Relaxed structures from a DFT study of these cases:
- (dimethylamino)trimethylsilane adsorbed on Mo(110), with half a layer of O in threefold hollows (2×1)
- the reaction SiMe3(NMe2) → C5H14NSi* + H* (by C-H scission, on the surface's metal atoms; SiMe3(NMe2) = (dimethylamino)trimethylsilane) on Mo(110), with half a layer of O in threefold hollows (2×1)
- the reaction SiMe3(NMe2) → SiMe3* + NMe2* (SiMe3(NMe2) = (dimethylamino)trimethylsilane) on Mo(110), with half a layer of O in threefold hollows (2×1)

They can include metastable forms and reference structures, such as a clean host or a free molecule. Learned potentials proposed many of the starting structures, and made any amorphous part.

A slab (C5H15Mo64NO8Si), relaxed in r2SCAN+rVV10 with the first 32 atoms held:
94
Lattice="10.8912 0 0 -3.6304 10.2683 0 0 0 27.5" pbc="T T F"
Mo 0.908 1.284 6
Mo 3.63 1.284 6
Mo 6.353 1.284 6
Mo 9.076 1.284 6
Mo 0 3.851 6
Mo 2.723 3.851 6
Mo 5.446 3.851 6
Mo 8.168 3.851 6
Mo -0.908 6.418 6
Mo 1.815 6.418 6
Mo 4.538 6.418 6
Mo 7.261 6.418 6
Mo -1.815 8.985 6
Mo 0.908 8.985 6
Mo 3.63 8.985 6
Mo 6.353 8.985 6
Mo 0 0 8.223
Mo 2.723 0 8.223
Mo 5.446 0 8.223
Mo 8.168 0 8.223
Mo -0.908 2.567 8.223
Mo 1.815 2.567 8.223
Mo 4.538 2.567 8.223
Mo 7.261 2.567 8.223
Mo -1.815 5.134 8.223
Mo 0.908 5.134 8.223
Mo 3.63 5.134 8.223
Mo 6.353 5.134 8.223
Mo -2.723 7.701 8.223
Mo 0 7.701 8.223
Mo 2.723 7.701 8.223
Mo 5.446 7.701 8.223
Mo 3.619 1.294 10.439
Mo 9.057 1.298 10.426
Mo 2.706 3.865 10.429
Mo 8.15 3.869 10.426
Mo 1.797 6.431 10.429
Mo 7.241 6.433 10.427
Mo 0.89 9.002 10.436
Mo 6.333 9 10.428
Mo 0.904 1.291 10.481
Mo 6.346 1.291 10.492
Mo -0.005 3.858 10.483
Mo 5.438 3.858 10.484
Mo -0.911 6.426 10.483
Mo 4.531 6.426 10.484
Mo -1.818 8.993 10.484
Mo 3.619 8.998 10.488
Mo 10.772 0.081 12.624
Mo 4.426 2.647 12.636
Mo 9.875 2.648 12.627
Mo 3.522 5.213 12.631
Mo 8.966 5.216 12.628
Mo 2.609 7.78 12.625
Mo 8.051 7.775 12.626
Mo 5.327 0.062 12.689
Mo 1.829 2.539 12.687
Mo 7.283 2.543 12.686
Mo 0.926 5.103 12.697
Mo 6.371 5.108 12.694
Mo 0.013 7.667 12.691
Mo 5.462 7.67 12.697
Mo -0.893 10.235 12.696
Mo 4.557 10.241 12.69
O 1.303 0.912 13.805
O 6.774 0.939 13.812
O 0.398 3.478 13.812
O 5.86 3.487 13.809
O -0.511 6.042 13.814
O 4.93 6.047 13.815
O -1.428 8.607 13.806
O 4.031 8.614 13.812
H 3.274 2.216 15.117
H 1.613 7.809 15.452
H -0.097 8.117 15.809
H 3.256 9.53 15.778
H -1.967 9.776 15.829
H 4.729 2.64 16.027
N 1.18 9.781 16.048
C 3.713 2.251 16.124
C 0.922 8.347 16.118
H 6.411 0.853 16.367
C 2.567 10.055 16.439
H 3.128 2.972 16.701
C -1.675 10.076 16.834
Si 3.658 0.555 16.901
H 1.084 7.939 17.129
H 1.227 0.545 17.184
H -1.747 9.204 17.489
H 2.763 9.724 17.47
C 4.162 0.714 18.699
H 5.106 1.248 18.824
H 0.635 10.004 19.176
H 3.396 1.266 19.25

A slab (C5H15Mo64NO8Si), relaxed in r2SCAN+rVV10 with the first 32 atoms held:
94
Lattice="10.8912 0 0 -3.6304 10.2683 0 0 0 27.5" pbc="T T F"
Mo 0.908 1.284 6
Mo 3.63 1.284 6
Mo 6.353 1.284 6
Mo 9.076 1.284 6
Mo 0 3.851 6
Mo 2.723 3.851 6
Mo 5.446 3.851 6
Mo 8.168 3.851 6
Mo -0.908 6.418 6
Mo 1.815 6.418 6
Mo 4.538 6.418 6
Mo 7.261 6.418 6
Mo -1.815 8.985 6
Mo 0.908 8.985 6
Mo 3.63 8.985 6
Mo 6.353 8.985 6
Mo 0 0 8.223
Mo 2.723 0 8.223
Mo 5.446 0 8.223
Mo 8.168 0 8.223
Mo -0.908 2.567 8.223
Mo 1.815 2.567 8.223
Mo 4.538 2.567 8.223
Mo 7.261 2.567 8.223
Mo -1.815 5.134 8.223
Mo 0.908 5.134 8.223
Mo 3.63 5.134 8.223
Mo 6.353 5.134 8.223
Mo -2.723 7.701 8.223
Mo 0 7.701 8.223
Mo 2.723 7.701 8.223
Mo 5.446 7.701 8.223
Mo 3.61 1.299 10.427
Mo 9.057 1.297 10.429
Mo 2.702 3.865 10.427
Mo 8.151 3.868 10.436
Mo 1.796 6.434 10.427
Mo 7.25 6.429 10.44
Mo 0.889 9.003 10.426
Mo 6.335 8.999 10.428
Mo 0.901 1.291 10.484
Mo 6.349 1.292 10.482
Mo -0.012 3.864 10.486
Mo 5.441 3.859 10.483
Mo -0.915 6.425 10.493
Mo 4.534 6.425 10.481
Mo -1.822 8.993 10.484
Mo 3.625 8.992 10.482
Mo 5.334 0.082 12.627
Mo 10.781 0.076 12.632
Mo 4.418 2.641 12.625
Mo 9.867 2.648 12.622
Mo 3.51 5.218 12.624
Mo 2.613 7.782 12.627
Mo 8.054 7.784 12.634
Mo 1.829 2.534 12.696
Mo 7.27 2.532 12.69
Mo 0.924 5.107 12.689
Mo 6.366 5.098 12.696
Mo 8.955 5.194 12.695
Mo 0.02 7.676 12.685
Mo 5.459 7.672 12.688
Mo -0.891 10.241 12.695
Mo 4.555 10.236 12.697
O 1.296 0.912 13.815
O 6.75 0.908 13.814
O 0.4 3.48 13.811
O 5.83 3.472 13.807
O 4.934 6.045 13.806
O -0.486 6.074 13.813
O -1.402 8.62 13.809
O 4.028 8.613 13.812
H 6.878 7.358 15.139
H 8.913 2.672 15.463
H 7.193 2.975 15.781
H -0.354 4.406 15.775
H 5.299 4.634 15.833
N 8.458 4.647 16.032
H -2.538 7.77 16.023
C 8.205 3.212 16.109
C 7.339 7.38 16.136
C -1.05 4.926 16.433
H -0.84 5.994 16.365
H 6.767 8.095 16.735
C 5.603 4.92 16.839
Si 7.301 5.679 16.898
H 8.346 2.813 17.127
H 4.876 5.649 17.21
H 5.544 4.038 17.481
H -0.859 4.593 17.464
C 7.816 5.825 18.695
H -2.148 6.387 18.82
H 7.952 4.844 19.156
H 7.037 6.344 19.259

A slab (C5H15Mo64NO8Si), relaxed in r2SCAN+rVV10 with the first 32 atoms held:
94
Lattice="10.8912 0 0 -3.6304 10.2683 0 0 0 27.5" pbc="T T F"
Mo 0.908 1.284 6
Mo 3.63 1.284 6
Mo 6.353 1.284 6
Mo 9.076 1.284 6
Mo 0 3.851 6
Mo 2.723 3.851 6
Mo 5.446 3.851 6
Mo 8.168 3.851 6
Mo -0.908 6.418 6
Mo 1.815 6.418 6
Mo 4.538 6.418 6
Mo 7.261 6.418 6
Mo -1.815 8.985 6
Mo 0.908 8.985 6
Mo 3.63 8.985 6
Mo 6.353 8.985 6
Mo 0 0 8.223
Mo 2.723 0 8.223
Mo 5.446 0 8.223
Mo 8.168 0 8.223
Mo -0.908 2.567 8.223
Mo 1.815 2.567 8.223
Mo 4.538 2.567 8.223
Mo 7.261 2.567 8.223
Mo -1.815 5.134 8.223
Mo 0.908 5.134 8.223
Mo 3.63 5.134 8.223
Mo 6.353 5.134 8.223
Mo -2.723 7.701 8.223
Mo 0 7.701 8.223
Mo 2.723 7.701 8.223
Mo 5.446 7.701 8.223
Mo 3.615 1.296 10.426
Mo 2.706 3.867 10.427
Mo 8.153 3.864 10.426
Mo 1.793 6.425 10.421
Mo 7.245 6.432 10.428
Mo 0.887 8.995 10.418
Mo 6.322 9.005 10.444
Mo 0.905 1.291 10.485
Mo 6.36 1.281 10.488
Mo 9.05 1.29 10.455
Mo -0.008 3.853 10.484
Mo 5.441 3.858 10.479
Mo -0.912 6.425 10.482
Mo 4.536 6.425 10.481
Mo -1.821 8.994 10.484
Mo 3.622 8.991 10.481
Mo 5.344 0.073 12.613
Mo 10.804 0.071 12.624
Mo 4.43 2.656 12.62
Mo 9.875 2.669 12.635
Mo 3.53 5.216 12.631
Mo 8.975 5.21 12.631
Mo 2.611 7.777 12.599
Mo 8.074 7.779 12.627
Mo 1.846 2.54 12.693
Mo 7.276 2.544 12.689
Mo 0.935 5.109 12.694
Mo 6.379 5.112 12.69
Mo 0.021 7.669 12.692
Mo 5.463 7.677 12.687
Mo -0.871 10.237 12.694
Mo 4.614 10.263 12.871
O 1.327 0.912 13.812
O 6.681 0.947 13.819
O 0.428 3.489 13.817
O 5.849 3.495 13.805
O -0.504 6.046 13.815
O 4.949 6.048 13.813
O 4.001 8.543 13.815
O -1.411 8.618 13.818
H 6.977 9.323 15.219
H -0.3 1.397 15.319
H 9.068 2.312 15.326
H 1.916 9.287 15.351
N 8.846 0.206 15.501
H 5.553 8.396 15.733
C 9.594 1.455 15.757
H 6.944 2.598 15.888
C 6.088 9.339 15.86
H 2.97 8.136 16.177
C 2.511 9.122 16.252
H 5.497 1.789 16.419
Si 7.375 0.208 16.589
C 6.566 1.893 16.625
H 9.721 1.65 16.831
H 6.443 9.41 16.894
H 1.822 9.108 17.103
H 6.674 2.346 17.613
C 4.374 10.125 18.327
H 4.697 9.092 18.462
H 8.819 0.512 18.643
H 7.171 0.028 19.015

A slab (C5H15Mo64NO8Si), relaxed in r2SCAN+rVV10 with the first 32 atoms held:
94
Lattice="10.8912 0 0 -3.6304 10.2683 0 0 0 27.5" pbc="T T F"
Mo 0.908 1.284 6
Mo 3.63 1.284 6
Mo 6.353 1.284 6
Mo 9.076 1.284 6
Mo 0 3.851 6
Mo 2.723 3.851 6
Mo 5.446 3.851 6
Mo 8.168 3.851 6
Mo -0.908 6.418 6
Mo 1.815 6.418 6
Mo 4.538 6.418 6
Mo 7.261 6.418 6
Mo -1.815 8.985 6
Mo 0.908 8.985 6
Mo 3.63 8.985 6
Mo 6.353 8.985 6
Mo 0 0 8.223
Mo 2.723 0 8.223
Mo 5.446 0 8.223
Mo 8.168 0 8.223
Mo -0.908 2.567 8.223
Mo 1.815 2.567 8.223
Mo 4.538 2.567 8.223
Mo 7.261 2.567 8.223
Mo -1.815 5.134 8.223
Mo 0.908 5.134 8.223
Mo 3.63 5.134 8.223
Mo 6.353 5.134 8.223
Mo -2.723 7.701 8.223
Mo 0 7.701 8.223
Mo 2.723 7.701 8.223
Mo 5.446 7.701 8.223
Mo 3.609 1.291 10.421
Mo 9.059 1.298 10.428
Mo 2.702 3.861 10.418
Mo 8.137 3.871 10.444
Mo 1.799 6.43 10.427
Mo 0.891 9.001 10.427
Mo 6.338 8.999 10.426
Mo 0.903 1.291 10.482
Mo 6.352 1.29 10.481
Mo -0.006 3.859 10.483
Mo 5.438 3.857 10.482
Mo -0.91 6.425 10.485
Mo 4.545 6.416 10.488
Mo 7.235 6.424 10.455
Mo -1.823 8.988 10.484
Mo 3.626 8.992 10.479
Mo 5.346 0.08 12.632
Mo 10.791 0.078 12.631
Mo 4.426 2.645 12.6
Mo 9.89 2.644 12.627
Mo 3.529 5.205 12.613
Mo 8.988 5.204 12.624
Mo 2.614 7.793 12.619
Mo 8.061 7.803 12.634
Mo 1.836 2.535 12.692
Mo 7.278 2.541 12.689
Mo 0.944 5.103 12.694
Mo 0.031 7.674 12.693
Mo 5.463 7.678 12.688
Mo -0.88 10.243 12.694
Mo 4.564 10.246 12.691
Mo 6.429 5.127 12.869
O 1.312 0.913 13.815
O 6.764 0.913 13.814
O 5.817 3.41 13.817
O 0.404 3.484 13.818
O -0.488 6.047 13.812
O 4.868 6.083 13.815
O -1.386 8.624 13.817
O 4.037 8.626 13.808
H 8.815 4.237 15.195
H -2.163 6.59 15.273
H 3.709 4.228 15.375
H 7.174 7.455 15.37
N 7.031 5.343 15.516
H 7.422 3.272 15.723
C 7.752 6.61 15.757
H 4.514 7.447 15.828
C 7.937 4.227 15.85
H 4.747 3.02 16.137
C 4.309 4.012 16.261
Si 5.585 5.316 16.636
H 7.927 6.79 16.828
C 4.827 7.012 16.776
H 8.308 4.296 16.879
H 3.631 3.975 17.119
H 5.498 7.714 17.276
H 3.937 6.919 17.406
C 6.242 4.889 18.345
H 6.537 3.842 18.436
H 7.087 5.507 18.657
H 5.435 5.063 19.063

A slab (C5H15Mo64NO8Si), relaxed in r2SCAN+rVV10 with the first 32 atoms held:
94
Lattice="10.8912 0 0 -3.6304 10.2683 0 0 0 27.5" pbc="T T F"
Mo 0.908 1.284 6
Mo 3.63 1.284 6
Mo 6.353 1.284 6
Mo 9.076 1.284 6
Mo 0 3.851 6
Mo 2.723 3.851 6
Mo 5.446 3.851 6
Mo 8.168 3.851 6
Mo -0.908 6.418 6
Mo 1.815 6.418 6
Mo 4.538 6.418 6
Mo 7.261 6.418 6
Mo -1.815 8.985 6
Mo 0.908 8.985 6
Mo 3.63 8.985 6
Mo 6.353 8.985 6
Mo 0 0 8.223
Mo 2.723 0 8.223
Mo 5.446 0 8.223
Mo 8.168 0 8.223
Mo -0.908 2.567 8.223
Mo 1.815 2.567 8.223
Mo 4.538 2.567 8.223
Mo 7.261 2.567 8.223
Mo -1.815 5.134 8.223
Mo 0.908 5.134 8.223
Mo 3.63 5.134 8.223
Mo 6.353 5.134 8.223
Mo -2.723 7.701 8.223
Mo 0 7.701 8.223
Mo 2.723 7.701 8.223
Mo 5.446 7.701 8.223
Mo 3.612 1.297 10.43
Mo 9.056 1.298 10.426
Mo 2.706 3.869 10.44
Mo 8.148 3.865 10.425
Mo 1.804 6.427 10.441
Mo 7.243 6.434 10.424
Mo 0.89 8.998 10.429
Mo 6.334 9.003 10.425
Mo 0.904 1.292 10.482
Mo 6.346 1.292 10.484
Mo -0.005 3.859 10.483
Mo 5.433 3.863 10.486
Mo -0.911 6.424 10.481
Mo 4.529 6.424 10.494
Mo -1.82 8.993 10.483
Mo 3.623 8.994 10.483
Mo 5.337 0.075 12.633
Mo 10.78 0.081 12.628
Mo 4.419 2.646 12.627
Mo 9.863 2.641 12.622
Mo 8.957 5.216 12.623
Mo 2.612 7.782 12.631
Mo 8.06 7.783 12.625
Mo 1.824 2.534 12.691
Mo 7.275 2.536 12.692
Mo 0.921 5.101 12.698
Mo 6.373 5.11 12.68
Mo 3.507 5.192 12.704
Mo 0.017 7.673 12.693
Mo 5.465 7.677 12.686
Mo -0.889 10.237 12.696
Mo 4.555 10.243 12.695
O 1.304 0.91 13.813
O 6.742 0.914 13.816
O 0.383 3.468 13.803
O 5.855 3.491 13.803
O -0.52 6.048 13.806
O 4.969 6.07 13.817
O -1.418 8.613 13.812
O 4.039 8.622 13.809
H 4.337 2.239 15.332
H 2.276 7.183 15.528
H 0.634 5.47 15.691
H 5.852 5.033 15.81
H 2.665 2.103 15.912
H 3.98 6.857 15.867
N 2.709 5.175 15.984
C 3.684 2.374 16.199
H 1.077 3.841 16.195
C 2.964 6.604 16.159
C 1.308 4.897 16.331
C 5.546 4.775 16.822
Si 3.809 4.108 16.885
H 4.013 1.65 16.95
H 6.237 4.016 17.197
H 2.791 6.933 17.197
H 1.092 5.176 17.372
H 5.652 5.661 17.453
C 3.274 4.055 18.682
H 2.329 3.527 18.824
H 3.165 5.057 19.105
H 4.033 3.534 19.272

A slab (C5H15Mo64NO8Si), relaxed in r2SCAN+rVV10 with the first 32 atoms held:
94
Lattice="10.8912 0 0 -3.6304 10.2683 0 0 0 27.5" pbc="T T F"
Mo 0.908 1.284 6
Mo 3.63 1.284 6
Mo 6.353 1.284 6
Mo 9.076 1.284 6
Mo 0 3.851 6
Mo 2.723 3.851 6
Mo 5.446 3.851 6
Mo 8.168 3.851 6
Mo -0.908 6.418 6
Mo 1.815 6.418 6
Mo 4.538 6.418 6
Mo 7.261 6.418 6
Mo -1.815 8.985 6
Mo 0.908 8.985 6
Mo 3.63 8.985 6
Mo 6.353 8.985 6
Mo 0 0 8.223
Mo 2.723 0 8.223
Mo 5.446 0 8.223
Mo 8.168 0 8.223
Mo -0.908 2.567 8.223
Mo 1.815 2.567 8.223
Mo 4.538 2.567 8.223
Mo 7.261 2.567 8.223
Mo -1.815 5.134 8.223
Mo 0.908 5.134 8.223
Mo 3.63 5.134 8.223
Mo 6.353 5.134 8.223
Mo -2.723 7.701 8.223
Mo 0 7.701 8.223
Mo 2.723 7.701 8.223
Mo 5.446 7.701 8.223
Mo 3.617 1.298 10.436
Mo 9.061 1.298 10.424
Mo 2.707 3.868 10.434
Mo 8.151 3.867 10.425
Mo 1.794 6.434 10.427
Mo 7.241 6.432 10.432
Mo 0.893 9.003 10.439
Mo 6.335 8.997 10.422
Mo 0.9 1.287 10.469
Mo 6.348 1.29 10.485
Mo -0.01 3.86 10.478
Mo 5.441 3.854 10.488
Mo -0.914 6.426 10.482
Mo 4.533 6.425 10.485
Mo -1.827 8.989 10.479
Mo 3.624 8.992 10.488
Mo 10.791 0.094 12.611
Mo 9.876 2.668 12.626
Mo 3.501 5.243 12.634
Mo 8.964 5.214 12.637
Mo 2.616 7.771 12.641
Mo 8.061 7.804 12.633
Mo 5.325 0.101 12.66
Mo 1.797 2.544 12.679
Mo 7.277 2.541 12.679
Mo 4.439 2.631 12.662
Mo 0.901 5.124 12.688
Mo 6.371 5.102 12.693
Mo 0.012 7.683 12.698
Mo 5.459 7.668 12.694
Mo 4.556 10.238 12.69
Mo -0.888 10.256 12.7
O 1.299 0.89 13.829
O 6.789 0.906 13.833
O 0.403 3.492 13.833
H 3.218 3.503 13.782
O 5.898 3.467 13.84
O 4.97 6.047 13.83
O -0.522 6.057 13.822
O -1.41 8.608 13.84
O 4.022 8.611 13.819
H -0.28 9.899 15.373
H 5.126 0.223 15.539
C 4.062 0.41 15.625
H 4.674 4.541 15.712
H 6.733 2.103 15.799
H 1.881 2.46 15.864
H 1.671 0.759 16.284
N 3.662 1.441 16.338
C 2.227 1.662 16.526
C 4.329 4.312 16.721
H 3.252 4.493 16.769
C 6.515 2.097 16.867
Si 4.768 2.585 17.22
H 6.758 1.109 17.265
H 7.178 2.821 17.349
H 4.809 5.02 17.403
H 2.037 1.954 17.559
C 4.371 2.299 19.024
H 4.431 1.241 19.288
H 3.387 2.67 19.312
H 5.107 2.832 19.633

A slab (C5H15Mo64NO8Si), relaxed in r2SCAN+rVV10 with the first 32 atoms held:
94
Lattice="10.8912 0 0 -3.6304 10.2683 0 0 0 27.5" pbc="T T F"
Mo 0.908 1.284 6
Mo 3.63 1.284 6
Mo 6.353 1.284 6
Mo 9.076 1.284 6
Mo 0 3.851 6
Mo 2.723 3.851 6
Mo 5.446 3.851 6
Mo 8.168 3.851 6
Mo -0.908 6.418 6
Mo 1.815 6.418 6
Mo 4.538 6.418 6
Mo 7.261 6.418 6
Mo -1.815 8.985 6
Mo 0.908 8.985 6
Mo 3.63 8.985 6
Mo 6.353 8.985 6
Mo 0 0 8.223
Mo 2.723 0 8.223
Mo 5.446 0 8.223
Mo 8.168 0 8.223
Mo -0.908 2.567 8.223
Mo 1.815 2.567 8.223
Mo 4.538 2.567 8.223
Mo 7.261 2.567 8.223
Mo -1.815 5.134 8.223
Mo 0.908 5.134 8.223
Mo 3.63 5.134 8.223
Mo 6.353 5.134 8.223
Mo -2.723 7.701 8.223
Mo 0 7.701 8.223
Mo 2.723 7.701 8.223
Mo 5.446 7.701 8.223
Mo 3.617 1.281 10.404
Mo 9.033 1.302 10.427
Mo 8.148 3.875 10.426
Mo 1.817 6.407 10.437
Mo 7.261 6.425 10.42
Mo 0.911 8.988 10.437
Mo 0.904 1.285 10.475
Mo 6.34 1.296 10.482
Mo -0.016 3.849 10.461
Mo 5.432 3.849 10.47
Mo 2.718 3.865 10.461
Mo -0.896 6.426 10.477
Mo 4.547 6.421 10.485
Mo -1.8 8.996 10.466
Mo 3.62 8.99 10.485
Mo 6.34 8.989 10.458
Mo 5.339 0.103 12.619
Mo 10.794 0.101 12.609
Mo 4.431 2.592 12.636
Mo 9.872 2.658 12.607
Mo 9.025 5.206 12.619
Mo 2.731 7.713 12.641
Mo 5.468 7.708 12.619
Mo 8.087 7.744 12.639
Mo 8.197 0.013 12.701
Mo 1.839 2.47 12.67
Mo 7.312 2.584 12.689
Mo 3.577 5.17 12.702
Mo 6.394 5.162 12.662
Mo 0.02 7.66 12.66
Mo -0.874 10.188 12.686
Mo 0.994 5.085 12.765
O 1.325 0.853 13.819
O 6.755 1.02 13.815
O 0.388 3.361 13.805
O 5.036 4.092 13.816
O -0.471 6.016 13.819
O -1.362 8.582 13.843
O 4.13 8.658 13.823
O 6.7 6.861 14.182
N 2.326 5.312 14.492
H 1.816 7.4 14.645
H 2.71 3.277 14.986
C 2.081 6.523 15.273
C 2.469 4.226 15.472
H 7.328 9.452 15.771
H 1.207 6.393 15.922
H 2.948 6.808 15.874
Si 6.889 7.024 15.857
H -1.522 7.15 15.888
H 1.535 4.09 16.026
H 5.592 9.132 15.956
H 8.83 5.477 16.057
H 3.283 4.45 16.167
H 5.773 4.865 16.271
C -2.282 6.51 16.337
C 6.59 8.812 16.265
H 4.651 6.2 16.534
C 5.681 5.876 16.676
H 6.681 8.98 17.342
H -2.197 6.581 17.427
H 5.873 5.833 17.751
